Relaxed crystal structures

TbMn2Ge2 (I4/mmm), relaxed in r2SCAN:
{"group": "I4/mmm", "cell": {"a": 4.081, "c": 10.872}, "sites": [["Tb", "2a", 0, 0, 0], ["Mn", "4d", 0, 0.5, 0.25], ["Ge", "4e", 0, 0, 0.3843]]}

ErMnAl (Imma), relaxed in r2SCAN:
{"group": "Imma", "cell": {"a": 5.411, "b": 5.58, "c": 7.73}, "sites": [["Er", "4e", 0, 0.25, 0.6236], ["Mn", "4c", 0.25, 0.25, 0.25], ["Al", "4a", 0, 0, 0]]}

Mn6Co6Ga3Ge (R3m), relaxed in r2SCAN:
{"group": "R3m", "cell": {"a": 4.085, "c": 40.083}, "sites": [["Ga", "3a", 0, 0, 0], ["Mn", "3a", 0, 0, 0.063], ["Mn", "3a", 0, 0, 0.1261], ["Co", "3a", 0, 0, 0.1863], ["Ga", "3a", 0, 0, 0.2465], ["Mn", "3a", 0, 0, 0.3112], ["Mn", "3a", 0, 0, 0.3751], ["Co", "3a", 0, 0, 0.4377], ["Ge", "3a", 0, 0, 0.5001], ["Co", "3a", 0, 0, 0.5614], ["Mn", "3a", 0, 0, 0.6219], ["Co", "3a", 0, 0, 0.6871], ["Ga", "3a", 0, 0, 0.7528], ["Co", "3a", 0, 0, 0.8134], ["Mn", "3a", 0, 0, 0.875], ["Co", "3a", 0, 0, 0.937]]}
